Relaxed point defects in La2Pd2O5 (P42/m)

Each is one defect in a periodic cell, named by the atoms that it adds and removes. Nearby atoms may have rearranged, and its site needn't be the most stable one. Unless it was free, the lattice is the bulk crystal's, which may come from another functional.

N in place of one O atom (La16NO39Pd16, charge +1), loosely relaxed in r2SCAN:
72
Lattice="6.7107 6.7107 -5.625 6.7107 -6.7107 -5.625 -6.7107 6.7107 -5.625" pbc="T T T"
Pd 4.01 4.582 -14.054
La 7.579 4.662 -14.095
O 6.686 6.698 -13.368
O 8.117 2.642 -12.681
O 5.38 3.953 -12.683
O 2.745 5.349 -12.63
O 3.957 8.082 -12.604
Pd 2.091 4.006 -11.255
La 4.912 5.958 -11.317
La 1.757 7.432 -11.279
Pd 2.096 10.689 -11.273
La 8.478 0.712 -11.226
Pd 4.626 2.713 -11.231
Pd 8.79 3.986 -11.243
La 1.754 0.735 -11.111
O 2.779 -1.389 -9.908
O 9.46 -1.376 -9.865
O 3.965 1.373 -9.859
O 10.65 1.384 -9.901
O 2.782 5.393 -9.921
O 4.042 8.033 -9.894
O 6.712 -0.001 -9.832
O 8.033 2.748 -9.793
O 1.341 2.793 -9.791
O 5.354 4.018 -9.804
O -1.407 4.063 -9.826
O 0.002 6.709 -9.846
O 1.413 9.356 -9.829
O -1.337 10.631 -9.791
N 0.016 0.005 -9.303
La -0.864 2.047 -8.464
Pd 4.032 -2.105 -8.439
La 7.443 -1.778 -8.439
La 5.979 1.776 -8.438
Pd 2.701 2.127 -8.426
Pd 9.391 2.104 -8.439
Pd -2.769 4.699 -8.44
Pd 4.015 4.663 -8.421
La 0.794 5.014 -8.431
La 7.407 4.976 -8.431
La -0.792 8.408 -8.431
Pd 2.771 8.719 -8.44
O 5.39 -2.749 -7.085
O 8.03 2.746 -7.087
O 1.327 2.751 -7.058
O -1.407 4.067 -7.053
O 8.066 -4.009 -7.045
O 2.749 -1.37 -6.984
O 6.71 -0.001 -7.044
O 3.963 1.361 -6.999
O 5.353 4.007 -7.046
O -4.035 5.38 -6.987
O 2.753 5.378 -6.95
O 0 6.711 -7.026
O 4.031 8.039 -6.981
O 6.71 6.709 -6.902
O -2.756 8.041 -6.945
La 4.956 -0.724 -5.654
La 1.806 0.751 -5.684
Pd 4.617 -3.981 -5.643
Pd -2.077 2.723 -5.615
Pd 4.621 2.703 -5.628
Pd 2.083 3.994 -5.609
La -1.769 5.999 -5.602
La 4.952 5.973 -5.494
O 0.002 -0.002 -4.375
O 2.674 -1.325 -4.274
O 3.934 1.316 -4.289
O 1.359 2.69 -4.177
O -1.318 3.961 -4.166
La -0.695 1.73 -2.805
Pd 2.696 2.045 -2.792

N in place of one O atom (La16NO39Pd16, charge +3), loosely relaxed in r2SCAN:
72
Lattice="6.7107 6.7107 -5.625 6.7107 -6.7107 -5.625 -6.7107 6.7107 -5.625" pbc="T T T"
Pd 4.031 4.63 -14.089
La 7.477 4.775 -13.969
O 8.081 2.73 -12.682
O 5.385 3.962 -12.72
O 2.761 5.332 -12.627
O 4.016 8.071 -12.519
La 8.416 0.676 -11.281
La 1.874 0.782 -11.327
Pd 4.652 2.701 -11.265
Pd 2.103 3.97 -11.264
La 4.961 5.952 -11.27
Pd 8.848 3.954 -11.208
La 1.792 7.418 -11.245
Pd 2.086 10.708 -11.219
N 12.06 1.19 -10.238
O 9.455 -1.354 -9.905
O 6.733 -0.031 -9.852
O 10.729 1.249 -9.905
O 4.008 1.338 -9.898
O 2.762 5.334 -9.921
O 2.662 -1.335 -9.833
O 1.373 2.678 -9.8
O 8.167 2.667 -9.774
O -1.386 4.008 -9.784
O 5.406 3.958 -9.845
O 0.021 6.71 -9.845
O 4.01 8.046 -9.831
O 1.37 9.413 -9.785
O -1.299 10.731 -9.839
La 6.02 1.736 -8.451
Pd 4.02 4.569 -8.505
La 0.768 4.984 -8.488
Pd 3.971 -2.095 -8.393
La 7.478 -1.783 -8.437
Pd 2.749 2.045 -8.444
Pd 9.506 2.068 -8.361
Pd -2.719 4.645 -8.407
La 7.466 4.919 -8.414
La -0.759 8.445 -8.448
Pd 2.731 8.779 -8.424
La -0.626 1.987 -8.08
O 0.045 -0.038 -7.169
O 5.398 3.887 -7.157
O 8.065 -4.001 -7.092
O 8.12 2.719 -7.058
O 5.341 -2.739 -7.028
O 6.746 -0.019 -7.038
O 4.012 1.317 -6.992
O 1.416 2.704 -7.049
O -1.369 4.023 -7.001
O 2.734 5.32 -7.039
O -3.977 5.365 -6.955
O -0.009 6.698 -7.044
O -2.761 8.052 -6.982
O 3.98 8.081 -6.987
O 2.716 -1.384 -6.945
O 6.748 6.656 -6.922
La 4.811 5.786 -5.827
Pd 4.591 -3.959 -5.629
La 4.981 -0.677 -5.631
La 1.816 0.683 -5.608
Pd 4.667 2.684 -5.647
Pd 2.099 3.978 -5.626
La -1.76 5.973 -5.587
Pd -2.098 2.732 -5.528
O 3.993 1.349 -4.273
O 2.75 -1.378 -4.242
O 0.028 -0.028 -4.229
O 1.365 2.713 -4.195
O -1.366 3.985 -4.103
La -0.677 1.722 -2.815
Pd 2.719 2.083 -2.836

N in place of one O atom (La16NO39Pd16, atomic moments summing to 0.8 μB), loosely relaxed in r2SCAN:
72
Lattice="6.7107 6.7107 -5.625 6.7107 -6.7107 -5.625 -6.7107 6.7107 -5.625" pbc="T T T"
Pd 3.993 4.623 -14.074
La 7.464 4.907 -14.074
O 8.07 2.709 -12.704
O 5.364 3.989 -12.711
O 6.71 6.71 -12.702
O 2.727 5.368 -12.63
O 3.98 8.074 -12.615
Pd 4.641 2.728 -11.257
Pd 2.087 4.009 -11.261
Pd 8.787 3.988 -11.252
La 4.952 5.994 -11.277
La 1.772 7.433 -11.26
Pd 2.088 10.701 -11.252
La 8.466 0.728 -11.249
La 1.801 0.75 -11.246
O 2.754 -1.364 -9.893
O 9.428 -1.363 -9.898
N 0.005 0 -9.85
O 3.999 1.361 -9.893
O 10.673 1.361 -9.889
O 2.73 5.372 -9.9
O 0.001 6.71 -9.856
O 4.007 8.062 -9.888
O 6.713 -0.001 -9.844
O 8.051 2.726 -9.802
O 1.365 2.752 -9.808
O -1.36 3.995 -9.803
O 5.361 4.003 -9.809
O 1.364 9.424 -9.804
O -1.361 10.669 -9.807
La -0.748 1.801 -8.45
La 0.728 4.954 -8.451
La -0.728 8.466 -8.451
Pd 4.01 -2.087 -8.439
La 7.435 -1.771 -8.439
La 5.988 1.77 -8.439
Pd 2.72 2.086 -8.447
Pd 9.414 2.085 -8.44
Pd -2.726 4.639 -8.44
Pd 3.989 4.635 -8.449
La 7.428 4.951 -8.423
Pd 2.73 8.78 -8.441
O 8.075 -3.981 -7.083
O 5.369 -2.729 -7.072
O 1.347 2.72 -7.086
O 8.054 2.727 -7.073
O -1.357 3.999 -7.078
O 5.347 3.978 -7.083
O 2.73 -1.365 -6.993
O 6.711 -0.001 -7.037
O 3.982 1.342 -6.999
O -3.99 5.363 -6.99
O 2.708 5.352 -6.999
O -0.002 6.711 -7.037
O -2.713 8.069 -6.992
O 3.99 8.056 -6.986
La 1.76 0.715 -5.651
Pd 4.626 -3.993 -5.625
La 4.94 -0.724 -5.637
Pd -2.073 2.721 -5.625
Pd 4.626 2.701 -5.633
Pd 2.071 3.982 -5.634
La -1.756 5.983 -5.624
La 4.907 5.959 -5.629
O 2.711 -1.354 -4.266
O 3.987 1.337 -4.27
O 0.002 -0.001 -4.225
O 1.355 2.707 -4.184
O -1.336 3.983 -4.176
La -0.714 1.759 -2.798
Pd 2.723 2.074 -2.822
O 0.002 0 -1.372

N in place of one O atom (La16NO39Pd16, charge +2, atomic moments summing to 0.7 μB), loosely relaxed in r2SCAN:
72
Lattice="6.7107 6.7107 -5.625 6.7107 -6.7107 -5.625 -6.7107 6.7107 -5.625" pbc="T T T"
Pd 4.02 4.598 -14.053
La 7.604 4.572 -14.069
O 6.693 6.695 -13.472
O 8.129 2.634 -12.668
O 5.389 3.968 -12.681
O 2.744 5.341 -12.62
O 3.976 8.076 -12.597
La 4.878 5.941 -11.262
La 1.749 7.435 -11.283
Pd 2.092 10.698 -11.267
La 8.468 0.718 -11.204
La 1.806 0.757 -11.202
Pd 4.631 2.716 -11.231
Pd 2.084 3.996 -11.248
Pd 8.796 3.989 -11.229
O 6.713 6.708 -10.002
O 2.748 -1.374 -9.889
O 9.462 -1.377 -9.869
O 3.964 1.372 -9.863
O 10.682 1.367 -9.884
O 2.781 5.376 -9.913
O 4.04 8.019 -9.886
O 6.713 -0.002 -9.823
O 8.047 2.748 -9.781
O 1.329 2.759 -9.793
O 5.359 4.004 -9.797
O -1.418 4.067 -9.817
O 0.002 6.709 -9.838
O 1.425 9.349 -9.822
O -1.323 10.662 -9.794
N 0.009 0.004 -9.228
Pd 4.019 -2.101 -8.43
La 7.443 -1.772 -8.432
La 5.981 1.769 -8.431
La -0.89 2.134 -8.432
Pd 2.692 2.108 -8.426
Pd 9.406 2.097 -8.431
Pd 4.015 4.641 -8.421
Pd -2.774 4.717 -8.429
La 0.803 5.026 -8.426
La 7.414 4.968 -8.432
La -0.801 8.392 -8.425
Pd 2.777 8.701 -8.43
O 5.377 -2.754 -7.081
O 1.32 2.734 -7.054
O 8.045 2.749 -7.084
O 8.064 -4.006 -7.049
O 2.731 -1.367 -6.979
O 6.711 -0.001 -7.038
O 3.965 1.366 -6.989
O 5.357 4 -7.05
O -1.42 4.076 -7.037
O -4.038 5.397 -6.977
O -0.001 6.711 -7.019
O 4.035 8.022 -6.971
O 2.768 5.37 -6.947
O 6.711 6.708 -6.89
O -2.769 8.047 -6.942
La 4.967 -0.731 -5.66
Pd 4.623 -3.993 -5.636
La 1.839 0.765 -5.631
Pd -2.083 2.719 -5.599
Pd 4.629 2.712 -5.621
Pd 2.08 3.99 -5.609
La -1.757 5.991 -5.577
La 4.901 5.95 -5.581
O 2.678 -1.314 -4.266
O 3.936 1.33 -4.282
O 1.355 2.704 -4.171
O -1.331 3.959 -4.152
La -0.701 1.737 -2.805
Pd 2.698 2.065 -2.794

N in place of one O atom (La44NO109Pd44, charge -1), relaxed in r2SCAN:
198
Lattice="0 13.4215 -5.625 6.7107 -6.7107 -11.25 -13.4215 -6.7107 0" pbc="T T T"
O -3.99 -1.359 -15.511
O -6.732 -0.038 -15.471
O -0.011 -0.002 -15.466
O -2.728 1.356 -15.531
O 2.712 5.353 -15.512
O 1.348 2.716 -15.425
O 5.352 3.98 -15.425
Pd -3.99 -4.631 -14.061
Pd -2.718 -2.08 -14.063
La -5.988 -1.765 -14.063
La 0.716 -1.764 -14.061
La -7.394 1.784 -14.092
La -0.765 1.76 -14.053
La 5.99 1.764 -14.061
Pd -4.025 2.111 -14.088
Pd 2.716 2.077 -14.063
Pd 3.987 4.628 -14.064
La 0.709 4.934 -14.064
O -6.714 -6.709 -12.653
O -0.002 -6.71 -12.655
O -5.359 -3.998 -12.696
O 1.349 -3.994 -12.698
O -8.063 -2.717 -12.702
O -1.346 -2.715 -12.699
O 5.353 -2.716 -12.695
O -6.7 -0.002 -12.658
O 0.007 -0.003 -12.656
O -5.38 2.736 -12.676
O 1.35 2.719 -12.701
O -1.341 3.982 -12.686
O 0 6.708 -12.654
O -3.976 -8.025 -12.632
O -2.712 -5.347 -12.611
O -3.99 -1.356 -12.613
O 2.714 -1.349 -12.611
O -2.688 1.33 -12.569
O 3.99 1.354 -12.612
O 2.717 5.36 -12.616
O 3.984 8.063 -12.612
Pd -2.083 -10.699 -11.261
La -1.781 -7.445 -11.253
La -4.937 -6.009 -11.251
Pd -4.629 -2.723 -11.25
La -8.466 -0.706 -11.262
La -1.769 -0.708 -11.252
La -4.932 0.743 -11.276
La 1.763 0.723 -11.251
Pd -8.794 2.721 -11.256
Pd 4.632 2.724 -11.251
Pd 2.077 3.993 -11.253
La 1.77 7.432 -11.254
Pd -4.643 -9.454 -11.213
La 4.941 -7.436 -11.248
La 1.763 -5.991 -11.246
Pd -2.073 -3.984 -11.248
Pd 4.617 -3.989 -11.248
Pd 2.07 -2.717 -11.25
La 4.946 -0.721 -11.243
Pd -2.062 2.711 -11.224
Pd -4.629 3.998 -11.235
La -1.767 5.982 -11.248
O -3.977 -8.053 -9.87
O -2.717 -5.354 -9.888
O 3.984 -5.359 -9.888
O -3.989 -1.353 -9.889
O 2.702 -1.343 -9.888
O -6.702 0.007 -9.85
O -9.427 1.349 -9.889
O -2.715 1.35 -9.863
O 3.991 1.356 -9.889
O -3.985 5.368 -9.873
O 2.718 5.363 -9.892
O -2.715 8.064 -9.887
N -5.4 -10.684 -9.794
O -8.103 -9.414 -9.801
O -1.353 -9.433 -9.796
O -6.712 -6.705 -9.846
O -0.003 -6.714 -9.845
O -5.357 -3.993 -9.8
O 1.345 -3.992 -9.8
O -8.06 -2.711 -9.808
O -1.347 -2.719 -9.792
O -0.001 0.006 -9.84
O -5.357 2.722 -9.79
O 1.349 2.724 -9.801
O -8.056 3.991 -9.806
O -1.345 4.007 -9.781
O 0.002 6.714 -9.843
O 1.351 9.426 -9.799
Pd -2.715 -8.789 -8.422
La -5.97 -8.5 -8.449
La -7.427 -4.949 -8.438
La -0.722 -4.95 -8.439
Pd -3.989 -4.63 -8.437
Pd 2.717 -4.632 -8.436
Pd -9.428 -2.074 -8.445
Pd -2.719 -2.076 -8.436
Pd 3.968 -2.071 -8.435
La -5.988 -1.76 -8.448
La 0.716 -1.763 -8.435
La -7.43 1.766 -8.444
La -0.721 1.77 -8.431
Pd -10.701 2.075 -8.438
Pd -3.991 2.08 -8.426
Pd 2.719 2.082 -8.44
Pd -9.427 4.626 -8.44
Pd -2.717 4.641 -8.422
La -5.99 4.947 -8.435
La 0.721 4.949 -8.438
La -0.72 8.476 -8.437
Pd -3.99 8.787 -8.438
O -8.082 -9.421 -7.077
O -5.357 -3.989 -7.075
O 1.347 -3.991 -7.073
O -8.059 -2.715 -7.083
O -1.352 -2.714 -7.071
O -5.363 2.721 -7.068
O 1.351 2.721 -7.076
O -8.058 3.991 -7.077
O -1.35 3.993 -7.061
O -5.361 9.426 -7.077
O 1.351 9.427 -7.076
O -1.355 10.695 -7.075
O -3.981 -8.056 -6.969
O -6.718 -6.693 -7.02
O -9.433 -5.358 -6.993
O -2.717 -5.356 -6.986
O -10.699 -1.348 -6.994
O -3.994 -1.348 -6.988
O 2.705 -1.342 -6.978
O -6.708 0 -7.035
O -0.003 0.004 -7.028
O -9.427 1.35 -6.988
O -2.719 1.352 -6.977
O -10.696 5.344 -6.993
O -3.998 5.362 -6.978
O -6.715 6.71 -7.03
O -0.001 6.711 -7.027
O -2.721 8.055 -6.988
La -8.473 -7.432 -5.63
La -4.948 -5.994 -5.627
Pd -8.785 -3.99 -5.633
Pd -2.077 -3.989 -5.623
Pd -11.341 -2.714 -5.631
Pd -4.632 -2.718 -5.625
Pd 2.072 -2.718 -5.621
La -8.474 -0.722 -5.628
La -1.763 -0.718 -5.621
La -11.657 0.72 -5.619
La -4.945 0.72 -5.625
La 1.767 0.723 -5.621
Pd -8.786 2.72 -5.626
Pd -2.079 2.719 -5.614
Pd -11.34 3.985 -5.626
Pd -4.637 3.992 -5.619
La -8.495 6.002 -5.629
La -1.763 5.986 -5.613
La -4.956 7.431 -5.62
La -11.666 7.462 -5.603
Pd -2.083 9.423 -5.625
Pd -4.636 10.697 -5.625
O -10.705 -8.063 -4.259
O -9.427 -5.355 -4.269
O -3.992 -1.35 -4.262
O -10.7 -1.34 -4.275
O -2.72 1.348 -4.257
O -9.427 1.354 -4.262
O -3.996 5.361 -4.258
O -2.722 8.055 -4.262
O -6.71 -6.71 -4.214
O -5.358 -3.992 -4.176
O -8.053 -2.722 -4.186
O -1.351 -2.717 -4.172
O -6.71 0.001 -4.221
O 0.002 0.003 -4.217
O -12.072 2.715 -4.173
O -5.361 2.716 -4.173
O 1.352 2.726 -4.181
O -8.061 3.994 -4.178
O -1.354 3.991 -4.167
O 0.003 6.708 -4.211
La -7.436 -4.943 -2.811
Pd -10.704 -4.628 -2.817
Pd -9.423 -2.056 -2.825
Pd -2.723 -2.08 -2.811
La -12.671 -1.769 -2.785
La -5.996 -1.765 -2.812
La 0.725 -1.759 -2.805
La -7.432 1.767 -2.81
La -0.714 1.77 -2.798
Pd -3.993 2.076 -2.81
Pd -2.723 4.633 -2.808
O -12.086 -4 -1.46
O -8.058 -2.709 -1.459
O -9.426 -5.355 -1.377
O -3.998 -1.356 -1.363
O -0.017 -0.008 -1.409
O -2.722 1.349 -1.362
